CsRb2Na15As6 (P31m)

CsRb2Na15As6 was derived from RbK5As2 (P3m1; itself a constructed crystal) by replacing K by Na, then replacing 33.3% of the Rb by Cs in an ordered pattern.

Structure relaxed by r2SCAN in the program VASP. Also run on that structure: the hybrid HSE06 (VASP). Relaxed separately: PBEsol (GPAW).

Computing times, on virtual CPUs of a shared Intel Xeon server
Method | k-points | One run
r2SCAN (VASP) | 3×3×2 | not given
PBEsol (GPAW) | 3×3×2 | 3.2 min on 2 CPUs
r2SCAN+rVV10 (VASP) | 3×3×2 | not given
TASK (VASP) | 3×3×2 | not given
M11 (VASP) | 2×2×1 | not given
HSE06 (VASP) | 2×2×1 | not given
One run is the wall time to compute the 24-atom cell from scratch, at fixed geometry with those k-points, plus any analysis of its bands, orbitals and charges, which differs between methods.

Optical values are for the mean permittivity over polarisations, from direct transitions, broadened by 0.1 eV or more, and lack excitons, local fields and phonons. They have a k-mesh of their own (4×4×4), which can leave them a few per cent off. For HSE06 they come from the transitions of r2SCAN, all moved by the difference between the direct gaps, which can jump by a few tenths of an eV where that gap changes its k-point or its bands. The onset of absorption is not the band gap. In tests on known crystals, it was typically 23% too low in PBEsol and 8% too low in r2SCAN, but 9% too high with the hybrid HSE06.

Trigonal, P31m (No. 157), with a = 8.761 Å, c = 10.561 Å
Na 1a (0, 0, 0.6566), 2b (1/3, 2/3, 0.6526), 3c (0, 0.6715, 0.5139), 3c (0, 0.6627, 0.2359), 3c (0, 0.3322, 0.7755), 3c (0, 0.3331, 0.3718)
As 1a (0, 0, 0.3599), 2b (1/3, 2/3, 0.3466), 3c (0, 0.6644, 0.7835)
Cs 1a (0, 0, 0.9964)
Rb 2b (1/3, 2/3, 0.9861)

Property | r2SCAN | HSE06 | PBEsol
Band gap (eV) | 0.23 | 0.39 | 0.00
Formation energy (eV/atom) | −0.506 | n/a | −0.359
Volume per atom (Å³) | 29.25 | n/a | 28.99
Onset of strong absorption (10 per μm), in eV | 1.75 | 1.86 | n/a
Reflectance at 589 nm (%) | 30.7 | 27.9 | 36.9
Refractive index at 589 nm | 3.15 | 3.07 | 3.11

The r2SCAN gap is so narrow that the bands may be crossed or inverted. M11 typically makes a semiconductor's gap 4.2 eV too wide. The hybrid M11 in the program VASP disagrees on the band gap, giving 4.50 eV. TASK in the program VASP disagrees on the band gap, giving 1.40 eV.

At 0 K, PBEsol finds a vibration that is very soft or unstable.